Relaxed structures from a DFT study of these cases:
- solid Zr(C5H15N2Si)3Cl (C5H15N2Si has SMILES CN(C)[N-][Si](C)(C)C); molecular crystal, 4 formula units per primitive cell
- gaseous Zr(C5H15N2Si)3Cl (C5H15N2Si has SMILES CN(C)[N-][Si](C)(C)C); 4 formula units per primitive cell

They can include metastable forms, forms that only their symmetry keeps from distorting, and reference structures, such as a clean host or a free molecule. Many lattices were held, and may come from another functional.

The crystal (Zr(C5H15N2Si)3Cl), relaxed in rev-vdW-DF2 with the lattice free:
{"group": "P2_1/c", "cell": {"a": 17.947, "b": 10.171, "c": 15.526, "beta": 95.87}, "sites": [["C", "4e", 0.0082, 0.7141, 0.1964], ["C", "4e", 0.0409, 0.2101, 0.9944], ["C", "4e", 0.0994, 0.0391, 0.4169], ["C", "4e", 0.1393, 0.0921, 0.7204], ["C", "4e", 0.1423, 0.6457, 0.4056], ["C", "4e", 0.1672, 0.5952, 0.6255], ["C", "4e", 0.1899, 0.1889, 0.2502], ["C", "4e", 0.2588, 0.71, 0.352], ["C", "4e", 0.2717, 0.6843, 0.0829], ["C", "4e", 0.3388, 0.5525, 0.6481], ["C", "4e", 0.3608, 0.1027, 0.7389], ["C", "4e", 0.3634, 0.0201, 0.4222], ["C", "4e", 0.4215, 0.0066, 0.8712], ["C", "4e", 0.4661, 0.2237, 0.5239], ["C", "4e", 0.4917, 0.149, 0.3369], ["Cl", "4e", 0.2543, 0.25, 0.0426], ["H", "4e", 0.0028, 0.7292, 0.9799], ["H", "4e", 0.0071, 0.1613, 0.2459], ["H", "4e", 0.0181, 0.1103, 0.9826], ["H", "4e", 0.026, 0.6857, 0.716], ["H", "4e", 0.0527, 0.5148, 0.942], ["H", "4e", 0.0569, 0.6632, 0.1738], ["H", "4e", 0.0845, 0.1333, 0.6942], ["H", "4e", 0.089, 0.2041, 0.0444], ["H", "4e", 0.1132, 0.5647, 0.4348], ["H", "4e", 0.1136, 0.6672, 0.3412], ["H", "4e", 0.1143, 0.5136, 0.859], ["H", "4e", 0.1221, 0.6604, 0.5976], ["H", "4e", 0.1302, 0.5034, 0.2503], ["H", "4e", 0.1356, 0.1397, 0.2321], ["H", "4e", 0.1407, 0.7353, 0.4458], ["H", "4e", 0.1481, 0.0359, 0.4664], ["H", "4e", 0.1499, 0.0069, 0.111], ["H", "4e", 0.172, 0.6083, 0.6965], ["H", "4e", 0.1745, 0.08, 0.6668], ["H", "4e", 0.2194, 0.1977, 0.1918], ["H", "4e", 0.2235, 0.1294, 0.299], ["H", "4e", 0.2288, 0.6314, 0.0403], ["H", "4e", 0.2315, 0.7199, 0.2854], ["H", "4e", 0.2561, 0.6945, 0.8856], ["H", "4e", 0.2677, 0.6482, 0.1493], ["H", "4e", 0.315, 0.0384, 0.4588], ["H", "4e", 0.3151, 0.1672, 0.7127], ["H", "4e", 0.3176, 0.6827, 0.3501], ["H", "4e", 0.3269, 0.6552, 0.0641], ["H", "4e", 0.3308, 0.0545, 0.1533], ["H", "4e", 0.3426, 0.5138, 0.8567], ["H", "4e", 0.3452, 0.5948, 0.7139], ["H", "4e", 0.3542, 0.0058, 0.7075], ["H", "4e", 0.3916, 0.5692, 0.619], ["H", "4e", 0.397, 0.5597, 0.9546], ["H", "4e", 0.4147, 0.146, 0.7245], ["H", "4e", 0.415, 0.5108, 0.44], ["H", "4e", 0.4221, 0.5883, 0.3372], ["H", "4e", 0.424, 0.2368, 0.064], ["H", "4e", 0.4656, 0.1165, 0.273], ["H", "4e", 0.4692, 0.5712, 0.1376], ["H", "4e", 0.4745, 0.7374, 0.1727], ["H", "4e", 0.4756, 0.0563, 0.8651], ["H", "4e", 0.4909, 0.7002, 0.4818], ["H", "4e", 0.4936, 0.1393, 0.5585], ["N", "4e", 0.1447, 0.1837, 0.8669], ["N", "4e", 0.1777, 0.1798, 0.7861], ["N", "4e", 0.2204, 0.6067, 0.3971], ["N", "4e", 0.2617, 0.5642, 0.477], ["N", "4e", 0.3505, 0.2098, 0.8773], ["N", "4e", 0.3585, 0.0875, 0.833], ["Si", "4e", 0.0717, 0.2158, 0.3929], ["Si", "4e", 0.2586, 0.6318, 0.5798], ["Si", "4e", 0.4184, 0.1757, 0.4143], ["Zr", "4e", 0.253, 0.1139, 0.9074]]}

A free molecule (15 C, 1 Cl, 45 H, 6 N, 3 Si and 1 Zr atoms), relaxed in rev-vdW-DF2:
71
pbc="F F F"
H 1.252 3.66 1.539
H -0.342 2.965 1.067
H 0.67 3.804 -0.147
H 3.307 2.637 0.556
H 2.604 2.638 -1.097
H 3.132 1.098 -0.344
H -1.193 2.57 -3.188
H 0.401 1.772 -3.412
H 0.07 2.723 -1.927
H -2.417 0.401 -3.366
H -1.791 -0.997 -2.417
H -0.826 -0.318 -3.762
H 2.419 -2.027 -2.871
H 2.847 -0.304 -2.597
H 1.167 -0.755 -3.033
H 3.138 -2.676 -0.569
H 2.581 -1.653 0.806
H 3.714 -0.989 -0.41
H 0.064 2.99 3.761
H 0.361 1.918 5.149
H -0.766 1.414 3.862
H 2.66 -1.165 3.36
H 0.885 -1.266 3.539
H 1.889 -0.668 4.887
H 3.117 3.093 3.093
H 4.04 1.577 2.929
H 3.409 2.077 4.516
H -3.093 1.427 1.819
H -4.543 2.343 1.33
H -2.935 3.102 1.218
H -4.099 -0.816 -0.173
H -4.4 -0.418 -1.885
H -5.466 0.238 -0.622
H -3.212 3.715 -1.809
H -4.877 3.095 -1.721
H -3.763 2.455 -2.943
H -2.141 -3.213 -0.078
H -1.987 -3.524 -1.831
H -1.91 -4.877 -0.675
H 2.196 -4.461 -2.032
H 0.78 -4.163 -3.074
H 0.845 -5.609 -2.038
H 1.904 -4.278 1.077
H 0.51 -5.381 1.052
H 0.352 -3.765 1.79
Cl -1.451 -1.018 1.761
N 1.259 0.878 1.437
N -1.606 1.098 -0.795
N 0.479 -1.884 -0.801
C 0.688 3.148 0.737
C 2.673 2.073 -0.153
C -0.367 2.049 -2.671
C -1.513 -0.073 -2.938
C 2.056 -1.061 -2.472
C 2.85 -1.654 -0.258
C 0.184 1.936 4.06
C 1.775 -0.668 3.79
C 3.183 2.048 3.436
C -3.483 2.154 1.091
C -4.419 -0.016 -0.859
C -3.828 2.806 -1.9
C -1.625 -3.825 -0.834
C 1.098 -4.536 -2.087
C 0.81 -4.324 0.958
N 1.322 1.864 0.391
N -0.847 0.836 -1.989
N 1.705 -1.171 -1.048
Si 1.588 1.08 3.139
Si -3.302 1.488 -0.653
Si 0.232 -3.608 -0.687
Zr -0.014 -0.01 0.017
